Relaxed surfaces of Cs2CdTe2 (Ibam)

Miller indices refer to the conventional cell with roughly a = 8.0 Å, b = 15.0 Å, c = 7.2 Å. A slab's termination, or an adsorbate's site, needn't be the most stable one. Unless it was free, the lattice is the bulk crystal's, which may come from another functional.

A (010) slab (4 Cd, 8 Cs and 8 Te atoms), relaxed in r2SCAN+rVV10:
20
Lattice="7.3981 0 0 0 7.9079 0 0 0 28.4569" pbc="T T F"
Cs 3.699 1.484 8.202
Cs 0 6.424 8.202
Te 0 2.421 8.797
Te 3.699 5.487 8.797
Cd 1.85 3.954 10.388
Cd 5.549 3.954 10.388
Te 3.699 2.432 11.981
Te 0 5.476 11.981
Cs 0 1.413 12.604
Cs 3.699 6.495 12.604
Cs 3.699 2.541 15.853
Cs 0 5.366 15.853
Te 0 1.522 16.476
Te 3.699 6.386 16.476
Cd 1.85 0 18.069
Cd 5.549 0 18.069
Te 3.699 1.533 19.66
Te 0 6.375 19.66
Cs 0 2.47 20.255
Cs 3.699 5.438 20.255

A (110) slab (4 Cd, 8 Cs and 8 Te atoms), relaxed in r2SCAN+rVV10:
20
Lattice="7.3981 0 0 3.699 8.6295 0 0 0 29.9627" pbc="T T F"
Cs 7.398 0.813 8.362
Te 3.699 0.715 9.388
Cs 7.398 5.538 10.287
Te 3.699 6.566 10.825
Cd 1.875 0.01 11.489
Cd 5.523 0.01 11.489
Te 7.398 2.127 12.069
Cs 3.699 3.165 12.626
Te 7.398 7.912 13.581
Cs 3.699 7.851 14.737
Cs 7.398 4.402 15.226
Te 3.699 4.341 16.382
Cs 3.699 0.458 17.336
Te 7.398 1.496 17.894
Cd 1.875 3.614 18.473
Cd 5.523 3.614 18.473
Te 7.398 5.687 19.138
Cs 3.699 6.715 19.676
Te 3.699 2.908 20.575
Cs 7.398 2.811 21.601

A (130) slab (6 Cd, 12 Cs and 12 Te atoms), relaxed in r2SCAN+rVV10:
30
Lattice="7.3981 0 0 3.699 14.1258 0 0 0 31.4386" pbc="T T F"
Cs 7.398 6.117 8.275
Te 3.699 6.326 9.296
Cs 3.699 9.947 10.919
Te 7.398 8.871 10.955
Cd 1.855 6.71 11.463
Cd 5.543 6.71 11.463
Cs 3.699 3.402 11.893
Te 7.398 4.566 11.851
Cs 7.398 12.322 12.599
Te 3.699 12.829 13.545
Te 3.699 7.105 13.634
Cs 7.398 7.612 14.684
Te 3.699 1.262 15.15
Cs 7.398 2.474 15.099
Cd 5.508 13.281 15.719
Cd 9.288 13.281 15.719
Cs 3.699 9.962 16.34
Te 7.398 11.174 16.289
Cs 3.699 4.824 16.755
Te 7.398 5.331 17.805
Te 3.699 13.733 17.894
Cs 3.699 0.115 18.84
Cs 7.398 9.034 19.546
Te 3.699 7.87 19.587
Cd 1.844 5.727 19.976
Cd 5.554 5.727 19.976
Cs 7.398 2.49 20.52
Te 3.699 3.566 20.483
Te 7.398 6.11 22.142
Cs 3.699 6.319 23.164

A (120) slab (8 Cd, 16 Cs and 16 Te atoms), relaxed in r2SCAN+rVV10 with the first 20 atoms held:
40
Lattice="7.3981 0 0 0 22.0336 0 0 0 31.3538" pbc="T T F"
Te 0 13.825 13.744
Cs 3.699 19.234 13.696
Cs 3.699 2.311 14.106
Te 0 7.871 14.203
Cd 1.85 5.676 14.3
Cd 5.549 5.676 14.3
Te 0 3.482 14.398
Cs 3.699 9.041 14.495
Cs 3.699 14.152 14.905
Te 0 19.562 14.857
Cs 0 11.056 16.449
Te 3.699 5.646 16.497
Cs 0 16.166 16.859
Te 3.699 21.726 16.956
Cd 1.85 19.531 17.053
Cd 5.549 19.531 17.053
Cs 0 0.863 17.248
Te 3.699 17.337 17.151
Te 3.699 11.383 17.61
Cs 0 5.973 17.658
Cs 3.699 13.89 8.325
Te 0 13.926 9.361
Cs 0 5.406 11.089
Cs 0 10.55 11.386
Te 3.699 16.105 11.489
Te 3.699 11.692 11.566
Cd 1.852 13.874 11.553
Cd 5.546 13.874 11.553
Cs 0 17.16 11.713
Te 3.699 5.671 12.098
Te 0 19.537 19.256
Cs 3.699 8.048 19.641
Cd 1.847 11.334 19.801
Cd 5.551 11.334 19.801
Te 0 13.516 19.787
Te 0 9.102 19.865
Cs 3.699 14.658 19.967
Cs 3.699 19.801 20.265
Te 3.699 11.282 21.993
Cs 0 11.318 23.029

A (100) slab (6 Cd, 12 Cs and 12 Te atoms), relaxed in r2SCAN+rVV10:
30
Lattice="7.3981 0 0 0 15.3408 0 0 0 29.3896" pbc="T T F"
Cs 0 5.509 8.364
Cs 3.699 9.831 8.364
Te 3.699 6.112 9.207
Te 0 9.229 9.207
Cd 1.85 7.67 10.768
Cd 5.549 7.67 10.768
Cs 0 2.201 12.231
Cs 3.699 13.139 12.231
Te 0 6.063 12.272
Te 3.699 9.277 12.272
Te 3.699 1.577 13.162
Cs 3.699 5.408 13.229
Cs 0 9.933 13.229
Te 0 13.764 13.162
Cd 1.85 0 14.695
Cd 5.549 0 14.695
Te 0 1.577 16.228
Cs 0 5.408 16.16
Cs 3.699 9.933 16.16
Te 3.699 13.764 16.228
Te 3.699 6.063 17.118
Te 0 9.277 17.118
Cs 3.699 2.201 17.158
Cs 0 13.139 17.158
Cd 1.85 7.67 18.622
Cd 5.549 7.67 18.622
Te 0 6.112 20.183
Te 3.699 9.229 20.183
Cs 3.699 5.509 21.025
Cs 0 9.831 21.025
